Relaxed surfaces of ZrSc2N3 (I4/mmm)

Miller indices refer to the conventional cell with roughly a = 3.2 Å, c = 13.6 Å. A slab's termination, or an adsorbate's site, needn't be the most stable one. Unless it was free, the lattice is the bulk crystal's, which may come from another functional.

A (110) slab (15 N, 10 Sc and 5 Zr atoms), relaxed in r2SCAN:
30
Lattice="4.5302 0 0 -2.2651 6.7738 0 0 0 24.0605" pbc="T T F"
N 2.265 0 7.509
N 0 2.241 7.528
N 2.265 4.532 7.528
Zr 0 0 7.598
Sc 2.265 2.288 7.586
Sc 0 4.485 7.586
N 0 0 9.728
N 2.265 2.256 9.743
N 0 4.518 9.743
Zr 2.265 0 9.796
Sc 0 2.296 9.794
Sc 2.265 4.478 9.794
Zr 0 0 12.03
N 2.265 0 12.03
N 0 2.26 12.03
Sc 2.265 2.292 12.03
Sc 0 4.482 12.03
N 2.265 4.513 12.03
N 0 0 14.333
Zr 2.265 0 14.265
Sc 0 2.296 14.267
N 2.265 2.256 14.318
N 0 4.518 14.318
Sc 2.265 4.478 14.267
Zr 0 0 16.462
N 0 2.241 16.532
Sc 2.265 2.288 16.474
Sc 0 4.485 16.474
N 2.265 4.532 16.532
N 2.265 0 16.551

A (001) slab (6 N, 4 Sc and 2 Zr atoms), relaxed in r2SCAN:
12
Lattice="3.2034 0 0 0 3.2034 0 0 0 26.3591" pbc="T T F"
Sc 0 0 7.571
N 1.602 1.602 7.557
N 0 0 9.763
Zr 1.602 1.602 9.807
N 1.602 1.602 12.049
Sc 0 0 12.091
N 0 0 14.31
Sc 1.602 1.602 14.268
Zr 0 0 16.552
N 1.602 1.602 16.596
N 0 0 18.802
Sc 1.602 1.602 18.788
